Relaxed structures from a DFT study of the gas-phase ligand exchange SnCl4 + Zn(C2H5)2 → Sn(C2H5)Cl3 + Zn(C2H5)Cl

They can include metastable forms and fragments. Learned potentials proposed many of the starting structures.

The products' complex (4 C, 4 Cl, 10 H, 1 Sn and 1 Zn atoms, singlet), relaxed in ωB97X-D3(BJ):
20
pbc="F F F"
Sn 1.166 -0.319 0.95
Cl 1.225 1.815 0.022
Cl -1.738 0.612 1.227
Cl 0.096 -1.484 -0.762
Cl 3.36 -0.993 0.616
Zn -1.307 0.952 -0.89
C -1.415 1.395 -2.784
H -1.913 2.373 -2.895
H -2.086 0.657 -3.258
C -0.05 1.401 -3.484
H 0.623 2.164 -3.059
H -0.145 1.613 -4.563
H 0.465 0.431 -3.386
C 0.74 -0.754 2.969
H 1.725 -0.84 3.45
H 0.211 0.118 3.376
C -0.08 -2.038 3.088
H -0.282 -2.259 4.148
H -1.047 -1.944 2.572
H 0.453 -2.904 2.664
